Relaxed point defects in Ga2Se5 (C2)

Each is one defect in a periodic cell, named by the atoms that it adds and removes. Nearby atoms may have rearranged, and its site needn't be the most stable one. Unless it was free, the lattice is the bulk crystal's, which may come from another functional.

One Ga vacancy (Ga15Se40, charge +1, atomic moments summing to 1.3 μB), relaxed in r2SCAN+rVV10:
55
Lattice="5.2844 -7.6637 -7.423 -5.2844 -7.6637 7.423 -12.4321 0 0.0377" pbc="T T T"
Se -2.605 -7.735 -6.517
Se -5.23 -5.639 -4.5
Ga -1.517 -7.654 -4.42
Se 0.963 -7.653 -4.431
Ga -7.849 -9.46 -4.292
Se -5.301 -9.485 -4.289
Ga -7.668 -5.733 -4.348
Ga -5.564 -3.75 -3.031
Ga -5.659 -11.501 -2.865
Se -1.88 -9.59 -2.931
Ga 0.612 -9.561 -2.917
Se -1.874 -5.764 -2.899
Ga 0.617 -5.737 -2.91
Se -8.031 -3.771 -2.876
Se -8.12 -11.458 -2.847
Se -8.226 -7.579 -2.84
Se -5.279 -7.897 -2.542
Se -4.402 -3.727 -0.953
Se -10.733 -13.406 -0.796
Se -4.464 -11.586 -0.843
Se -10.756 -9.579 -0.794
Se -10.75 -5.766 -0.782
Se -10.701 -1.926 -0.786
Se -5.988 -13.288 -0.069
Se -0.023 -7.341 0.03
Se -5.931 -5.331 -0.029
Se -6.228 -1.614 0.038
Se -12.419 -14.971 0.087
Se -12.441 -11.175 0.094
Se -12.393 -3.469 0.124
Se -6.592 -9.538 0.233
Se -7.708 -3.972 0.813
Se -1.707 -9.596 0.904
Se -7.934 -7.7 0.947
Se -1.715 -5.747 0.89
Se -1.653 -13.414 0.956
Se -7.884 -11.42 0.962
Se -1.659 -1.903 0.953
Se -10.545 -9.472 2.919
Se -4.31 -11.488 3.001
Ga -13.034 -9.524 3.015
Ga -6.776 -7.653 3
Se -4.3 -7.667 2.981
Ga -13.075 -5.672 3.008
Se -10.572 -5.656 2.959
Ga -6.745 -3.832 3.002
Se -4.278 -3.814 2.991
Ga -6.771 -11.495 3.067
Ga -10.918 -7.594 4.417
Se -7.139 -9.562 4.538
Ga -4.643 -9.555 4.52
Se -13.379 -7.6 4.526
Se -7.137 -5.741 4.503
Ga -4.647 -5.734 4.496
Se -9.83 -7.61 6.56

One Ga vacancy (Ga15Se40, charge +3), loosely relaxed in r2SCAN+rVV10:
55
Lattice="5.2844 -7.6637 -7.423 -5.2844 -7.6637 7.423 -12.4321 0 0.0377" pbc="T T T"
Se -2.607 -7.787 -6.639
Ga -7.883 -5.623 -4.479
Ga -7.887 -9.581 -4.432
Ga -1.989 -7.682 -4.406
Se -5.395 -5.838 -4.365
Se -5.407 -9.377 -4.312
Se 1.622 -7.651 -4.195
Se -8.595 -7.607 -3.077
Se -1.722 -9.546 -2.951
Se -1.768 -5.798 -2.967
Ga 0.789 -9.586 -2.876
Ga 0.732 -5.697 -2.885
Se -8.108 -3.781 -2.881
Ga -5.652 -3.729 -2.935
Se -8.115 -11.454 -2.846
Ga -5.659 -11.458 -2.849
Se -5.574 -7.574 -2.697
Se -4.402 -11.52 -0.864
Se -4.39 -3.847 -0.937
Se -10.722 -13.465 -0.752
Se -10.729 -1.924 -0.758
Se -10.703 -9.625 -0.699
Se -10.73 -5.736 -0.712
Se -5.802 -13.287 -0.136
Se -5.961 -5.407 -0.004
Se -12.447 -14.997 0.061
Se -12.435 -11.167 0.111
Se -12.428 -7.319 0.104
Se -12.406 -3.485 0.131
Se -6.141 -1.666 0.096
Se -6.635 -9.457 0.283
Se -1.738 -13.41 0.802
Se -7.651 -3.915 0.823
Se -7.867 -11.399 0.905
Se -1.701 -9.596 0.899
Se -1.704 -5.778 0.907
Se -1.75 -1.961 0.856
Se -7.997 -7.663 1.028
Se -10.56 -9.55 2.946
Ga -6.73 -11.461 2.992
Se -4.272 -11.473 3.002
Ga -13.059 -9.489 3.018
Se -4.318 -7.669 2.989
Ga -13.052 -5.681 3.022
Se -10.55 -5.634 2.99
Ga -6.661 -3.865 3.01
Se -4.21 -3.836 3.019
Ga -6.788 -7.637 3.064
Ga -10.885 -7.606 4.431
Se -7.148 -9.598 4.529
Ga -4.648 -9.547 4.537
Ga -4.61 -5.755 4.527
Se -7.107 -5.706 4.547
Se -13.347 -7.602 4.557
Se -9.72 -7.607 6.535

One Ga vacancy (Ga15Se40, charge +2, atomic moments summing to 0.7 μB), relaxed in r2SCAN+rVV10:
55
Lattice="5.2844 -7.6637 -7.423 -5.2844 -7.6637 7.423 -12.4321 0 0.0377" pbc="T T T"
Se -2.531 -7.741 -6.549
Se -5.341 -9.447 -4.459
Se -5.327 -5.793 -4.47
Ga -1.479 -7.663 -4.43
Se 1.01 -7.657 -4.387
Ga -7.872 -9.471 -4.333
Ga -7.869 -5.732 -4.34
Ga -5.627 -11.457 -2.896
Se -8.085 -11.438 -2.854
Se -1.876 -9.579 -2.933
Ga 0.621 -9.565 -2.884
Se -5.207 -7.606 -2.907
Se -1.883 -5.767 -2.933
Ga 0.612 -5.732 -2.89
Se -8.065 -3.784 -2.856
Ga -5.619 -3.735 -2.935
Se -8.258 -7.607 -2.832
Se -4.408 -11.528 -0.888
Se -4.379 -3.861 -0.934
Se -10.745 -13.434 -0.763
Se -10.749 -9.603 -0.757
Se -10.765 -5.761 -0.758
Se -10.715 -1.911 -0.765
Se -5.875 -13.279 -0.137
Se -5.982 -5.383 0
Se -6.176 -1.633 0.039
Se -12.47 -15.002 0.105
Se -12.408 -11.196 0.114
Se -12.474 -7.352 0.114
Se -12.367 -3.474 0.15
Se -6.607 -9.482 0.288
Se -7.688 -3.931 0.829
Se -1.714 -13.424 0.917
Se -7.843 -11.41 0.919
Se -1.701 -9.605 0.914
Se -1.72 -5.765 0.911
Se -1.699 -1.916 0.925
Se -7.982 -7.68 1.015
Se -10.553 -9.543 2.94
Se -10.56 -5.648 2.944
Ga -6.763 -11.491 3.041
Se -4.295 -11.486 3.023
Ga -13.044 -9.509 3.023
Se -4.315 -7.666 3.005
Ga -13.061 -5.667 3.019
Ga -6.724 -3.836 3.023
Se -4.262 -3.818 3.023
Ga -6.794 -7.646 3.053
Ga -10.891 -7.593 4.407
Se -7.148 -9.586 4.549
Ga -4.654 -9.555 4.533
Se -13.346 -7.599 4.546
Se -7.137 -5.721 4.536
Ga -4.647 -5.74 4.523
Se -9.767 -7.599 6.53

Ga in place of one Se atom (Ga17Se39, charge +5), loosely relaxed in r2SCAN+rVV10:
56
Lattice="5.2844 -7.6637 -7.423 -5.2844 -7.6637 7.423 -12.4321 0 0.0377" pbc="T T T"
Se -2.46 -7.601 -6.572
Ga -7.478 -10.06 -4.979
Se -5.161 -9.525 -4.531
Ga -1.363 -7.608 -4.466
Se 1.134 -7.628 -4.458
Se -5.119 -5.695 -4.532
Se -8.038 -11.372 -3.057
Ga -5.108 -7.609 -3.056
Ga -5.55 -11.463 -2.975
Ga 0.688 -9.553 -3.02
Se -1.777 -9.528 -2.967
Se -1.776 -5.72 -2.955
Ga 0.712 -5.72 -2.972
Se -8.001 -3.851 -3.031
Ga -5.507 -3.754 -2.95
Se -10.839 -13.365 -0.881
Se -4.509 -11.39 -0.858
Se -10.523 -9.83 -0.932
Se -4.479 -7.732 -0.869
Se -10.473 -5.493 -0.934
Se -10.822 -1.861 -0.863
Se -4.486 -3.864 -0.847
Se -6.064 -9.573 -0.214
Se -0.047 -15.2 -0.101
Se -6.266 -5.33 -0.052
Se -6.224 -13.255 0.037
Se -12.378 -11.6 0.006
Se -0.029 -3.479 -0.021
Se -6.08 -1.604 -0.016
Ga -10.29 -7.639 0.148
Se -0.539 -7.632 0.105
Se -1.762 -13.458 0.737
Se -1.79 -1.752 0.705
Se -7.825 -11.528 0.818
Se -7.945 -7.63 0.804
Se -7.851 -3.708 0.808
Se -1.718 -9.52 0.974
Se -1.764 -5.777 0.967
Ga -12.724 -12.813 2.456
Ga -6.765 -11.487 2.919
Se -4.274 -11.46 2.933
Se -4.487 -7.642 2.871
Se -10.548 -5.725 2.937
Se -4.286 -3.814 2.903
Ga -6.779 -3.749 2.906
Se -10.528 -9.475 2.957
Ga -6.995 -7.65 2.983
Ga -12.988 -9.462 3.106
Ga -13.019 -5.771 3.066
Ga -4.764 -9.54 4.376
Se -7.251 -5.66 4.417
Ga -4.786 -5.731 4.353
Se -7.238 -9.605 4.452
Ga -10.843 -7.588 4.522
Se -13.363 -7.612 4.624
Se -9.71 -7.611 6.57

Ga in place of one Se atom (Ga17Se39, charge +2, atomic moments summing to 0.7 μB), relaxed in r2SCAN+rVV10:
56
Lattice="5.2844 -7.6637 -7.423 -5.2844 -7.6637 7.423 -12.4321 0 0.0377" pbc="T T T"
Ga -1.542 -7.531 -4.804
Se 1.023 -7.57 -4.528
Se -5.273 -9.573 -4.373
Ga -7.776 -9.545 -4.388
Se -5.244 -5.763 -4.432
Ga -7.74 -5.737 -4.41
Se -1.918 -9.438 -3.053
Ga 0.541 -9.43 -3.028
Se -1.903 -5.711 -3.018
Ga 0.574 -5.704 -2.991
Ga -5.621 -3.821 -3.008
Se -8.133 -11.481 -2.88
Ga -5.665 -11.504 -2.9
Se -8.109 -7.634 -2.88
Ga -5.635 -7.639 -2.896
Se -8.076 -3.802 -2.905
Se -10.827 -9.485 -0.865
Se -10.783 -5.766 -0.853
Se -4.483 -3.83 -0.891
Se -10.705 -13.378 -0.787
Se -4.549 -7.664 -0.785
Se -10.707 -1.979 -0.757
Se -4.69 -11.673 -0.73
Se -5.716 -1.85 -0.14
Se -12.355 -14.974 0.048
Se -0.06 -11.158 0.019
Se -12.351 -7.439 -0.041
Se -6.197 -9.276 0.067
Se -6.297 -5.631 0.089
Se -6.469 -13.024 0.165
Se -0.199 -3.702 0.17
Ga -8.366 -1.228 0.257
Se -1.63 -13.408 0.868
Se -1.716 -9.582 0.875
Se -7.826 -7.582 0.925
Se -1.697 -5.69 0.871
Se -1.714 -1.939 0.926
Se -7.972 -11.374 1.011
Se -7.968 -3.912 0.961
Se -4.326 -11.412 2.974
Ga -13.044 -9.552 2.987
Se -10.54 -9.551 2.955
Se -4.275 -7.57 3.001
Ga -13.054 -5.706 3.012
Se -10.569 -5.714 2.963
Se -4.33 -3.754 2.976
Ga -6.804 -3.748 3.02
Ga -6.8 -11.368 3.085
Ga -6.747 -7.57 3.067
Ga -4.585 -9.489 4.508
Se -13.371 -7.654 4.533
Ga -10.896 -7.622 4.452
Se -7.144 -5.66 4.542
Ga -4.649 -5.635 4.513
Se -7.086 -9.461 4.587
Se -9.74 -7.657 6.519

Ga in place of one Se atom (Ga17Se39, charge +4, atomic moments summing to 0.7 μB), relaxed in r2SCAN+rVV10:
56
Lattice="5.2844 -7.6637 -7.423 -5.2844 -7.6637 7.423 -12.4321 0 0.0377" pbc="T T T"
Se -2.505 -7.611 -6.54
Ga -7.507 -10.034 -4.946
Ga -7.408 -5.205 -4.921
Se -5.177 -9.527 -4.499
Se 1.107 -7.616 -4.454
Se -5.077 -5.702 -4.502
Ga -1.375 -7.604 -4.436
Ga -5.551 -11.483 -2.953
Se -8.037 -11.389 -3.035
Ga 0.691 -9.523 -2.96
Ga -5.088 -7.608 -3.038
Ga 0.715 -5.668 -3.004
Se -7.968 -3.864 -3.023
Se -1.8 -9.487 -2.918
Se -1.778 -5.695 -2.943
Ga -5.498 -3.74 -2.915
Se -10.354 -5.353 -1.058
Se -10.742 -1.844 -0.989
Se -10.74 -13.435 -0.936
Se -4.505 -11.403 -0.856
Se -10.571 -9.748 -0.884
Se -4.49 -7.707 -0.828
Se -4.531 -3.863 -0.784
Se -6.004 -9.568 -0.234
Ga -10.321 -7.508 0.008
Se -6.366 -5.333 0.019
Se -12.407 -3.529 0.004
Se -6.077 -1.636 -0.027
Se -6.359 -13.298 0.09
Se -0.422 -7.52 0.11
Se -0.276 -11.582 0.179
Se -1.747 -1.863 0.678
Se -1.732 -13.598 0.815
Se -7.913 -11.567 0.824
Se -8.002 -7.622 0.802
Se -1.622 -5.645 0.884
Se -7.912 -3.707 0.907
Se -1.811 -9.836 0.987
Se -4.501 -7.591 2.812
Ga -6.821 -11.463 2.914
Se -4.336 -11.452 2.859
Se -10.497 -9.524 2.941
Se -4.315 -3.767 2.93
Ga -12.971 -9.513 3.013
Ga -7.018 -7.587 2.965
Ga -12.977 -5.753 3.039
Se -10.509 -5.727 2.954
Ga -6.795 -3.724 2.983
Ga -4.753 -9.512 4.291
Se -7.228 -9.562 4.427
Ga -4.733 -5.707 4.371
Se -13.364 -7.643 4.517
Ga -10.852 -7.627 4.493
Se -7.225 -5.659 4.469
Se -9.745 -7.675 6.558
Se -17.486 -7.565 7.224
